Relaxed structures from a DFT study of O on S's site beside a vacancy of S in the same plane in free-standing monolayer 2H-MoS2

They can include metastable forms and reference structures, such as a clean host or a free molecule. Learned potentials proposed many of the starting structures, and made any amorphous part.

A slab (Mo36OS70, charge -1, net moment 1 μB), relaxed in rev-vdW-DF2:
107
Lattice="19.0201 0 0 -9.5101 16.4719 0 0 0 19" pbc="T T F"
S 0.019 1.8 7.775
S 15.844 1.817 7.929
S -1.587 4.556 7.88
S 3.173 1.845 7.992
S 12.684 1.837 8.043
S 1.576 4.58 7.964
S 14.28 4.592 8.002
S -3.183 7.308 7.985
S 0.018 7.337 7.96
S -1.584 10.089 8.02
S -3.17 12.82 8.047
S -7.928 15.535 7.99
S 4.752 15.55 8.036
S 7.929 15.533 7.993
S -4.747 15.558 8.031
S 6.339 1.843 8.062
S 9.511 1.841 8.074
S 4.745 4.586 8.063
S 7.922 4.581 8.092
S 11.1 4.58 8.074
S 3.171 7.309 8.063
S 6.336 7.315 8.095
S 9.508 7.315 8.095
S 12.678 7.315 8.064
S -4.759 10.059 8.05
S 1.595 10.069 8.052
S 4.756 10.056 8.085
S 7.921 10.053 8.09
S 11.093 10.054 8.077
S -6.342 12.802 8.05
S 0.006 12.824 8.054
S 3.175 12.81 8.069
S 6.34 12.8 8.067
S 9.507 12.791 8.054
S -1.581 15.568 8.059
S 1.588 15.564 8.061
Mo -1.533 2.706 9.382
Mo -0.003 0.072 9.484
Mo 1.487 2.71 9.473
Mo -3.07 5.468 9.508
Mo -0.086 5.503 9.467
Mo -1.58 8.221 9.547
Mo 3.148 0.012 9.563
Mo 6.329 0.006 9.618
Mo 9.514 0.006 9.632
Mo 12.699 0.01 9.614
Mo 15.874 0.027 9.557
Mo 4.723 2.747 9.61
Mo 7.919 2.745 9.645
Mo 11.114 2.748 9.631
Mo 14.325 2.756 9.561
Mo 3.118 5.465 9.606
Mo 12.715 5.484 9.618
Mo -4.734 8.216 9.606
Mo 1.564 8.22 9.6
Mo 11.106 8.228 9.649
Mo -6.335 10.978 9.629
Mo -3.168 10.981 9.605
Mo -0.001 10.981 9.608
Mo 3.165 10.978 9.639
Mo 9.512 10.979 9.644
Mo -7.933 13.737 9.602
Mo -4.761 13.734 9.61
Mo -1.586 13.732 9.619
Mo 1.589 13.733 9.629
Mo 4.764 13.738 9.627
Mo 7.935 13.74 9.609
Mo 6.321 5.483 9.655
Mo 9.519 5.484 9.657
Mo 4.739 8.223 9.651
Mo 7.922 8.229 9.664
Mo 6.339 10.981 9.651
O -0.041 1.854 10.525
S 3.053 1.849 11.114
S 15.998 1.926 11.091
S 1.388 4.502 11.079
S 14.409 4.57 11.125
S -3.091 7.242 11.129
S -0.069 7.239 11.122
S -1.586 10.033 11.149
S -7.977 15.628 11.119
S 7.97 15.64 11.12
S 6.303 1.831 11.191
S 9.523 1.833 11.202
S 12.749 1.853 11.163
S 4.692 4.557 11.194
S 7.918 4.568 11.22
S 11.139 4.569 11.205
S 3.118 7.285 11.187
S 6.321 7.311 11.225
S 9.522 7.315 11.225
S 12.721 7.304 11.194
S -4.733 10.047 11.18
S 1.562 10.042 11.184
S 4.742 10.063 11.214
S 7.927 10.071 11.221
S 11.109 10.068 11.209
S -6.347 12.83 11.18
S -3.176 12.811 11.177
S -0.004 12.808 11.185
S 3.175 12.822 11.198
S 6.355 12.84 11.197
S 9.514 12.837 11.187
S -4.793 15.577 11.162
S -1.594 15.561 11.188
S 1.604 15.57 11.191
S 4.801 15.598 11.167
